Relaxed structures from a DFT study of SiH3Cl adsorbed on bare Ir(111)

They can include metastable forms and reference structures, such as a clean host or a free molecule. Learned potentials proposed many of the starting structures, and made any amorphous part.

A slab (ClH3Ir64Si), relaxed in r2SCAN+rVV10 with the first 32 atoms held:
69
Lattice="10.8437 0 0 -5.4218 9.3909 0 0 0 24" pbc="T T F"
Ir 0 1.565 5
Ir 2.711 1.565 5
Ir 5.422 1.565 5
Ir 8.133 1.565 5
Ir -1.355 3.913 5
Ir 1.355 3.913 5
Ir 4.066 3.913 5
Ir 6.777 3.913 5
Ir -2.711 6.261 5
Ir 0 6.261 5
Ir 2.711 6.261 5
Ir 5.422 6.261 5
Ir -4.066 8.608 5
Ir -1.355 8.608 5
Ir 1.355 8.608 5
Ir 4.066 8.608 5
Ir 1.355 0.783 7.213
Ir 4.066 0.783 7.213
Ir 6.777 0.783 7.213
Ir 9.488 0.783 7.213
Ir 0 3.13 7.213
Ir 2.711 3.13 7.213
Ir 5.422 3.13 7.213
Ir 8.133 3.13 7.213
Ir -1.355 5.478 7.213
Ir 1.355 5.478 7.213
Ir 4.066 5.478 7.213
Ir 6.777 5.478 7.213
Ir -2.711 7.826 7.213
Ir 0 7.826 7.213
Ir 2.711 7.826 7.213
Ir 5.422 7.826 7.213
Ir 0.012 0.003 9.393
Ir 8.144 0.008 9.38
Ir -1.346 2.348 9.386
Ir 1.358 2.348 9.383
Ir 4.071 2.346 9.382
Ir 6.794 2.358 9.389
Ir -2.695 4.699 9.421
Ir -0.009 4.69 9.413
Ir 2.705 4.69 9.388
Ir 5.443 4.696 9.389
Ir -4.055 7.037 9.389
Ir -1.359 7.026 9.422
Ir 1.345 7.032 9.403
Ir 4.08 7.04 9.383
Ir -2.702 9.383 9.383
Ir 0 9.383 9.384
Ir 8.111 1.547 11.549
Ir 0.017 1.541 11.593
Ir 2.729 1.569 11.558
Ir 5.427 1.569 11.557
Ir 1.417 3.911 11.554
Ir 4.077 3.913 11.556
Ir 6.743 3.9 11.571
Ir 0.05 6.288 11.617
Ir 2.73 6.266 11.554
Ir 5.396 6.262 11.554
Ir -4.076 8.644 11.553
Ir 1.367 8.622 11.552
Ir 4.061 8.606 11.556
Ir -1.337 8.652 11.554
Ir -1.339 3.879 11.705
Ir -2.746 6.32 11.771
H -0.672 2.751 12.812
H -3.167 6.914 13.192
Si -1.851 5.138 13.541
Cl -0.109 6.161 14.266
H -2.534 4.758 14.796

A slab (ClH3Ir64Si), relaxed in r2SCAN+rVV10 with the first 32 atoms held:
69
Lattice="10.8437 0 0 -5.4218 9.3909 0 0 0 24" pbc="T T F"
Ir 0 1.565 5
Ir 2.711 1.565 5
Ir 5.422 1.565 5
Ir 8.133 1.565 5
Ir -1.355 3.913 5
Ir 1.355 3.913 5
Ir 4.066 3.913 5
Ir 6.777 3.913 5
Ir -2.711 6.261 5
Ir 0 6.261 5
Ir 2.711 6.261 5
Ir 5.422 6.261 5
Ir -4.066 8.608 5
Ir -1.355 8.608 5
Ir 1.355 8.608 5
Ir 4.066 8.608 5
Ir 1.355 0.783 7.213
Ir 4.066 0.783 7.213
Ir 6.777 0.783 7.213
Ir 9.488 0.783 7.213
Ir 0 3.13 7.213
Ir 2.711 3.13 7.213
Ir 5.422 3.13 7.213
Ir 8.133 3.13 7.213
Ir -1.355 5.478 7.213
Ir 1.355 5.478 7.213
Ir 4.066 5.478 7.213
Ir 6.777 5.478 7.213
Ir -2.711 7.826 7.213
Ir 0 7.826 7.213
Ir 2.711 7.826 7.213
Ir 5.422 7.826 7.213
Ir 1.366 2.349 9.394
Ir 4.074 2.339 9.381
Ir 6.777 2.348 9.387
Ir -1.348 2.36 9.384
Ir -2.694 4.712 9.403
Ir -0.002 4.713 9.402
Ir 2.713 4.694 9.379
Ir 5.433 4.694 9.381
Ir -4.04 7.04 9.402
Ir -1.353 7.042 9.427
Ir 1.339 7.037 9.402
Ir 4.071 7.033 9.393
Ir -5.404 9.381 9.383
Ir -2.695 9.37 9.402
Ir -0.006 9.368 9.404
Ir 2.704 9.379 9.384
Ir -0.008 1.561 11.557
Ir 2.695 1.597 11.555
Ir 5.447 1.589 11.553
Ir 8.141 1.561 11.558
Ir -1.353 3.866 11.558
Ir 1.377 3.879 11.556
Ir 4.073 3.909 11.556
Ir 6.769 3.879 11.553
Ir 2.751 6.259 11.556
Ir 5.387 6.258 11.555
Ir -4.114 8.636 11.558
Ir 1.398 8.629 11.558
Ir 4.065 8.617 11.557
Ir -2.806 6.205 11.739
Ir 0.107 6.199 11.745
Ir -1.355 8.718 11.739
H -3.369 5.93 13.206
H 0.626 5.9 13.224
H -1.399 9.344 13.206
Si -1.351 7.041 13.301
Cl -1.354 7.042 15.316

A slab (ClH3Ir64Si), relaxed in r2SCAN+rVV10 with the first 32 atoms held:
69
Lattice="10.8437 0 0 -5.4218 9.3909 0 0 0 24" pbc="T T F"
Ir 0 1.565 5
Ir 2.711 1.565 5
Ir 5.422 1.565 5
Ir 8.133 1.565 5
Ir -1.355 3.913 5
Ir 1.355 3.913 5
Ir 4.066 3.913 5
Ir 6.777 3.913 5
Ir -2.711 6.261 5
Ir 0 6.261 5
Ir 2.711 6.261 5
Ir 5.422 6.261 5
Ir -4.066 8.608 5
Ir -1.355 8.608 5
Ir 1.355 8.608 5
Ir 4.066 8.608 5
Ir 1.355 0.783 7.213
Ir 4.066 0.783 7.213
Ir 6.777 0.783 7.213
Ir 9.488 0.783 7.213
Ir 0 3.13 7.213
Ir 2.711 3.13 7.213
Ir 5.422 3.13 7.213
Ir 8.133 3.13 7.213
Ir -1.355 5.478 7.213
Ir 1.355 5.478 7.213
Ir 4.066 5.478 7.213
Ir 6.777 5.478 7.213
Ir -2.711 7.826 7.213
Ir 0 7.826 7.213
Ir 2.711 7.826 7.213
Ir 5.422 7.826 7.213
Ir 1.368 2.34 9.387
Ir 4.073 2.339 9.384
Ir 6.778 2.348 9.393
Ir -1.348 2.351 9.38
Ir -2.7 4.701 9.392
Ir -0.004 4.711 9.404
Ir 2.715 4.693 9.382
Ir 5.433 4.694 9.384
Ir -4.041 7.037 9.407
Ir -1.355 7.043 9.431
Ir 1.34 7.039 9.404
Ir 4.08 7.036 9.387
Ir -5.401 9.379 9.387
Ir -2.693 9.373 9.407
Ir 0 9.378 9.392
Ir 2.712 9.383 9.38
Ir -1.344 3.869 11.548
Ir 1.399 8.621 11.548
Ir -0.002 1.561 11.557
Ir 2.693 1.601 11.556
Ir 5.442 1.589 11.555
Ir 8.143 1.559 11.558
Ir 1.364 3.904 11.553
Ir 4.063 3.915 11.558
Ir 6.767 3.884 11.556
Ir 0.047 6.234 11.62
Ir 2.723 6.258 11.553
Ir 5.382 6.259 11.556
Ir -4.098 8.627 11.568
Ir 4.069 8.612 11.557
Ir -2.772 6.206 11.751
Ir -1.339 8.689 11.752
H -3.171 5.522 13.142
H -0.952 9.366 13.15
Si -1.85 7.328 13.527
Cl -0.099 6.319 14.246
H -2.514 7.708 14.791

A slab (ClH3Ir64Si), relaxed in r2SCAN+rVV10 with the first 32 atoms held:
69
Lattice="10.8437 0 0 -5.4218 9.3909 0 0 0 24" pbc="T T F"
Ir 0 1.565 5
Ir 2.711 1.565 5
Ir 5.422 1.565 5
Ir 8.133 1.565 5
Ir -1.355 3.913 5
Ir 1.355 3.913 5
Ir 4.066 3.913 5
Ir 6.777 3.913 5
Ir -2.711 6.261 5
Ir 0 6.261 5
Ir 2.711 6.261 5
Ir 5.422 6.261 5
Ir -4.066 8.608 5
Ir -1.355 8.608 5
Ir 1.355 8.608 5
Ir 4.066 8.608 5
Ir 1.355 0.783 7.213
Ir 4.066 0.783 7.213
Ir 6.777 0.783 7.213
Ir 9.488 0.783 7.213
Ir 0 3.13 7.213
Ir 2.711 3.13 7.213
Ir 5.422 3.13 7.213
Ir 8.133 3.13 7.213
Ir -1.355 5.478 7.213
Ir 1.355 5.478 7.213
Ir 4.066 5.478 7.213
Ir 6.777 5.478 7.213
Ir -2.711 7.826 7.213
Ir 0 7.826 7.213
Ir 2.711 7.826 7.213
Ir 5.422 7.826 7.213
Ir 0.006 0.007 9.386
Ir 5.431 0.008 9.385
Ir 8.142 0.012 9.386
Ir 1.359 2.346 9.383
Ir 4.08 2.347 9.388
Ir -1.352 2.363 9.406
Ir 6.792 2.356 9.396
Ir -0.006 4.688 9.395
Ir 2.716 4.686 9.397
Ir 5.432 4.691 9.391
Ir 8.134 4.683 9.427
Ir -4.049 7.022 9.404
Ir -1.358 7.022 9.404
Ir 1.358 7.033 9.381
Ir 4.08 7.036 9.38
Ir -2.702 9.387 9.381
Ir 5.394 6.298 11.548
Ir 0.027 1.528 11.558
Ir 2.717 1.549 11.559
Ir 5.42 1.519 11.554
Ir 8.141 1.528 11.565
Ir 1.401 3.908 11.557
Ir 4.039 3.91 11.591
Ir -2.703 6.307 11.618
Ir 0.032 6.282 11.55
Ir 2.712 6.274 11.556
Ir -4.06 8.617 11.552
Ir -1.342 8.614 11.552
Ir 1.366 8.603 11.558
Ir 4.067 8.608 11.556
Ir 6.735 3.888 11.709
Ir -1.27 3.879 11.766
H 5.45 3.901 12.824
H -0.565 3.886 13.202
Si 8.096 4.103 13.529
Cl -2.717 6.133 14.238
H 8.108 3.345 14.799

A slab (ClH3Ir64Si), relaxed in r2SCAN+rVV10 with the first 32 atoms held:
69
Lattice="10.8437 0 0 -5.4218 9.3909 0 0 0 24" pbc="T T F"
Ir 0 1.565 5
Ir 2.711 1.565 5
Ir 5.422 1.565 5
Ir 8.133 1.565 5
Ir -1.355 3.913 5
Ir 1.355 3.913 5
Ir 4.066 3.913 5
Ir 6.777 3.913 5
Ir -2.711 6.261 5
Ir 0 6.261 5
Ir 2.711 6.261 5
Ir 5.422 6.261 5
Ir -4.066 8.608 5
Ir -1.355 8.608 5
Ir 1.355 8.608 5
Ir 4.066 8.608 5
Ir 1.355 0.783 7.213
Ir 4.066 0.783 7.213
Ir 6.777 0.783 7.213
Ir 9.488 0.783 7.213
Ir 0 3.13 7.213
Ir 2.711 3.13 7.213
Ir 5.422 3.13 7.213
Ir 8.133 3.13 7.213
Ir -1.355 5.478 7.213
Ir 1.355 5.478 7.213
Ir 4.066 5.478 7.213
Ir 6.777 5.478 7.213
Ir -2.711 7.826 7.213
Ir 0 7.826 7.213
Ir 2.711 7.826 7.213
Ir 5.422 7.826 7.213
Ir 1.364 2.34 9.383
Ir 4.066 2.34 9.384
Ir -1.344 2.35 9.393
Ir 6.788 2.356 9.38
Ir -2.702 4.696 9.386
Ir 0.002 4.696 9.383
Ir 2.715 4.694 9.382
Ir 5.438 4.706 9.389
Ir -4.05 7.046 9.421
Ir -1.364 7.038 9.413
Ir 1.35 7.038 9.388
Ir 4.088 7.044 9.389
Ir -5.411 9.385 9.389
Ir -2.715 9.373 9.422
Ir -0.011 9.38 9.403
Ir 2.724 9.388 9.383
Ir 6.755 3.895 11.549
Ir -0.01 1.602 11.553
Ir 2.728 1.609 11.554
Ir 5.433 1.579 11.552
Ir 8.127 1.563 11.556
Ir -1.339 3.889 11.593
Ir 1.373 3.917 11.557
Ir 4.071 3.917 11.557
Ir 5.387 6.248 11.571
Ir 0.06 6.259 11.554
Ir 2.72 6.261 11.556
Ir -1.306 8.636 11.617
Ir 1.373 8.614 11.554
Ir 4.039 8.611 11.554
Ir -2.695 6.228 11.705
Ir -4.103 8.668 11.771
H -2.039 5.092 12.812
H -4.537 9.246 13.196
Si -3.2 7.49 13.542
Cl -1.463 8.516 14.269
H -3.887 7.107 14.794

A slab (ClH3Ir64Si), relaxed in r2SCAN+rVV10 with the first 32 atoms held:
69
Lattice="10.8437 0 0 -5.4218 9.3909 0 0 0 24" pbc="T T F"
Ir 0 1.565 5
Ir 2.711 1.565 5
Ir 5.422 1.565 5
Ir 8.133 1.565 5
Ir -1.355 3.913 5
Ir 1.355 3.913 5
Ir 4.066 3.913 5
Ir 6.777 3.913 5
Ir -2.711 6.261 5
Ir 0 6.261 5
Ir 2.711 6.261 5
Ir 5.422 6.261 5
Ir -4.066 8.608 5
Ir -1.355 8.608 5
Ir 1.355 8.608 5
Ir 4.066 8.608 5
Ir 1.355 0.783 7.213
Ir 4.066 0.783 7.213
Ir 6.777 0.783 7.213
Ir 9.488 0.783 7.213
Ir 0 3.13 7.213
Ir 2.711 3.13 7.213
Ir 5.422 3.13 7.213
Ir 8.133 3.13 7.213
Ir -1.355 5.478 7.213
Ir 1.355 5.478 7.213
Ir 4.066 5.478 7.213
Ir 6.777 5.478 7.213
Ir -2.711 7.826 7.213
Ir 0 7.826 7.213
Ir 2.711 7.826 7.213
Ir 5.422 7.826 7.213
Ir 0.004 0.007 9.387
Ir 5.43 0.007 9.382
Ir 8.14 0.013 9.387
Ir 1.357 2.345 9.383
Ir 4.079 2.345 9.385
Ir -1.354 2.364 9.406
Ir 6.791 2.362 9.407
Ir -0.006 4.69 9.392
Ir 2.714 4.684 9.4
Ir 5.436 4.692 9.391
Ir 8.136 4.686 9.427
Ir -4.05 7.022 9.404
Ir -1.359 7.023 9.403
Ir 1.356 7.035 9.38
Ir 4.078 7.037 9.38
Ir -2.705 9.386 9.381
Ir 0.031 6.284 11.548
Ir 5.39 6.288 11.55
Ir 0.024 1.524 11.557
Ir 2.716 1.549 11.559
Ir 5.411 1.527 11.555
Ir 8.137 1.528 11.568
Ir 1.394 3.91 11.56
Ir 4.034 3.908 11.559
Ir -2.709 6.304 11.614
Ir 2.712 6.272 11.556
Ir -4.063 8.615 11.551
Ir -1.346 8.614 11.552
Ir 1.362 8.604 11.558
Ir 4.064 8.607 11.557
Ir -1.27 3.878 11.757
Ir 6.7 3.884 11.755
H -0.458 3.889 13.139
H 5.884 3.898 13.133
Si 8.135 4.109 13.531
Cl -2.708 6.129 14.251
H 8.135 3.34 14.792

A slab (ClH3Ir64Si), relaxed in rev-vdW-DF2 with the first 32 atoms held:
69
Lattice="10.9141 0 0 -5.4571 9.4519 0 0 0 24.156" pbc="T T F"
Ir 0 1.575 5.033
Ir 2.729 1.575 5.033
Ir 5.457 1.575 5.033
Ir 8.186 1.575 5.033
Ir -1.364 3.938 5.033
Ir 1.364 3.938 5.033
Ir 4.092 3.938 5.033
Ir 6.821 3.938 5.033
Ir -2.729 6.302 5.033
Ir 0 6.302 5.033
Ir 2.729 6.302 5.033
Ir 5.457 6.302 5.033
Ir -4.092 8.664 5.033
Ir -1.364 8.664 5.033
Ir 1.364 8.664 5.033
Ir 4.092 8.664 5.033
Ir 1.364 0.788 7.26
Ir 4.092 0.788 7.26
Ir 6.821 0.788 7.26
Ir 9.55 0.788 7.26
Ir 0 3.15 7.26
Ir 2.729 3.15 7.26
Ir 5.457 3.15 7.26
Ir 8.186 3.15 7.26
Ir -1.364 5.514 7.26
Ir 1.364 5.514 7.26
Ir 4.092 5.514 7.26
Ir 6.821 5.514 7.26
Ir -2.729 7.877 7.26
Ir 0 7.877 7.26
Ir 2.729 7.877 7.26
Ir 5.457 7.877 7.26
Ir 1.37 2.371 9.446
Ir 9.549 2.36 9.449
Ir -2.719 4.721 9.443
Ir 5.459 4.722 9.442
Ir -2.713 9.44 9.444
Ir 5.452 9.439 9.444
Ir 4.103 2.363 9.452
Ir 6.827 2.353 9.451
Ir 0.016 4.74 9.468
Ir 2.724 4.743 9.466
Ir -1.338 7.082 9.466
Ir 1.367 7.09 9.484
Ir 4.076 7.079 9.465
Ir 6.825 7.078 9.452
Ir 0.011 9.434 9.458
Ir 2.729 9.432 9.458
Ir 0.007 1.565 11.633
Ir 2.72 1.566 11.632
Ir -1.376 3.899 11.629
Ir 1.365 3.887 11.635
Ir 4.113 3.899 11.634
Ir 6.827 3.942 11.633
Ir -2.763 6.295 11.63
Ir 5.494 6.296 11.632
Ir -4.093 8.667 11.633
Ir -1.414 8.682 11.636
Ir 4.14 8.673 11.633
Ir 5.423 1.599 11.655
Ir 8.224 1.593 11.657
Ir 1.366 8.712 11.725
Ir -0.092 6.241 11.821
Ir 2.827 6.236 11.826
H 6.821 0.787 12.724
H -0.645 5.905 13.291
H 3.349 5.875 13.302
Si 1.365 7.148 13.393
Cl 1.365 7.121 15.428

A slab (ClH3Ir64Si), relaxed in vdW-DF2 with the first 32 atoms held:
69
Lattice="11.2731 0 0 -5.6365 9.7628 0 0 0 24.9504" pbc="T T F"
Ir 0 1.627 5.198
Ir 2.818 1.627 5.198
Ir 5.637 1.627 5.198
Ir 8.455 1.627 5.198
Ir -1.409 4.068 5.198
Ir 1.409 4.068 5.198
Ir 4.227 4.068 5.198
Ir 7.045 4.068 5.198
Ir -2.818 6.509 5.198
Ir 0 6.509 5.198
Ir 2.818 6.509 5.198
Ir 5.637 6.509 5.198
Ir -4.227 8.949 5.198
Ir -1.409 8.949 5.198
Ir 1.409 8.949 5.198
Ir 4.227 8.949 5.198
Ir 1.409 0.814 7.499
Ir 4.227 0.814 7.499
Ir 7.045 0.814 7.499
Ir 9.864 0.814 7.499
Ir 0 3.254 7.499
Ir 2.818 3.254 7.499
Ir 5.637 3.254 7.499
Ir 8.455 3.254 7.499
Ir -1.409 5.695 7.499
Ir 1.409 5.695 7.499
Ir 4.227 5.695 7.499
Ir 7.045 5.695 7.499
Ir -2.818 8.136 7.499
Ir 0 8.136 7.499
Ir 2.818 8.136 7.499
Ir 5.637 8.136 7.499
Ir -2.808 4.877 9.746
Ir 5.634 4.879 9.744
Ir -2.802 9.749 9.745
Ir 5.626 9.748 9.747
Ir 4.237 2.442 9.757
Ir 7.049 2.428 9.757
Ir 9.859 2.438 9.753
Ir 1.413 2.455 9.75
Ir 0.02 4.905 9.779
Ir 2.808 4.908 9.777
Ir -1.377 7.314 9.777
Ir 1.409 7.325 9.796
Ir 4.2 7.309 9.775
Ir 7.046 7.31 9.757
Ir 0.012 9.739 9.766
Ir 2.814 9.737 9.767
Ir 0.007 1.616 12.01
Ir 2.806 1.617 12.01
Ir 8.507 1.648 12.042
Ir 5.586 1.655 12.038
Ir -1.424 4.022 12.004
Ir 1.407 4.012 12.015
Ir 4.247 4.021 12.011
Ir 7.051 4.074 12.01
Ir -2.859 6.502 12.005
Ir 5.676 6.505 12.008
Ir -4.23 8.954 12.009
Ir -1.472 8.969 12.014
Ir 4.283 8.958 12.01
Ir 1.41 8.993 12.125
Ir -0.115 6.437 12.287
Ir 2.938 6.429 12.291
H 7.049 0.817 13.068
H -0.665 6.099 13.76
H 3.459 6.063 13.769
Si 1.411 7.405 13.816
Cl 1.41 7.431 15.88

A slab (ClH3Ir64Si), relaxed in RPBE with the first 32 atoms held:
69
Lattice="10.9911 0 0 -5.4956 9.5186 0 0 0 24.3264" pbc="T T F"
Ir 0 1.586 5.068
Ir 2.748 1.586 5.068
Ir 5.496 1.586 5.068
Ir 8.244 1.586 5.068
Ir -1.373 3.966 5.068
Ir 1.373 3.966 5.068
Ir 4.121 3.966 5.068
Ir 6.869 3.966 5.068
Ir -2.748 6.346 5.068
Ir 0 6.346 5.068
Ir 2.748 6.346 5.068
Ir 5.496 6.346 5.068
Ir -4.121 8.725 5.068
Ir -1.373 8.725 5.068
Ir 1.373 8.725 5.068
Ir 4.121 8.725 5.068
Ir 1.373 0.794 7.311
Ir 4.121 0.794 7.311
Ir 6.869 0.794 7.311
Ir 9.617 0.794 7.311
Ir 0 3.173 7.311
Ir 2.748 3.173 7.311
Ir 5.496 3.173 7.311
Ir 8.244 3.173 7.311
Ir -1.373 5.553 7.311
Ir 1.373 5.553 7.311
Ir 4.121 5.553 7.311
Ir 6.869 5.553 7.311
Ir -2.748 7.932 7.311
Ir 0 7.932 7.311
Ir 2.748 7.932 7.311
Ir 5.496 7.932 7.311
Ir 1.379 2.39 9.509
Ir 4.132 2.381 9.515
Ir 6.875 2.369 9.514
Ir 9.615 2.377 9.511
Ir -2.738 4.754 9.506
Ir 0.017 4.776 9.533
Ir 2.743 4.778 9.53
Ir 5.497 4.756 9.504
Ir -1.347 7.132 9.531
Ir 1.376 7.141 9.546
Ir 4.104 7.128 9.529
Ir 6.872 7.128 9.515
Ir -2.731 9.506 9.507
Ir 0.011 9.5 9.521
Ir 2.747 9.498 9.522
Ir 5.489 9.505 9.507
Ir 0.006 1.577 11.709
Ir 2.739 1.577 11.708
Ir 5.461 1.611 11.734
Ir 8.281 1.605 11.736
Ir -1.387 3.927 11.706
Ir 1.374 3.912 11.712
Ir 4.142 3.927 11.711
Ir 6.875 3.971 11.709
Ir -2.782 6.338 11.707
Ir 5.532 6.34 11.709
Ir -4.122 8.729 11.709
Ir -1.427 8.743 11.713
Ir 4.171 8.735 11.71
Ir 1.375 8.773 11.814
Ir -0.093 6.284 11.92
Ir 2.848 6.279 11.925
H 6.872 0.792 12.791
H 3.336 5.949 13.415
H -0.602 5.967 13.406
Si 1.375 7.203 13.493
Cl 1.376 7.192 15.545
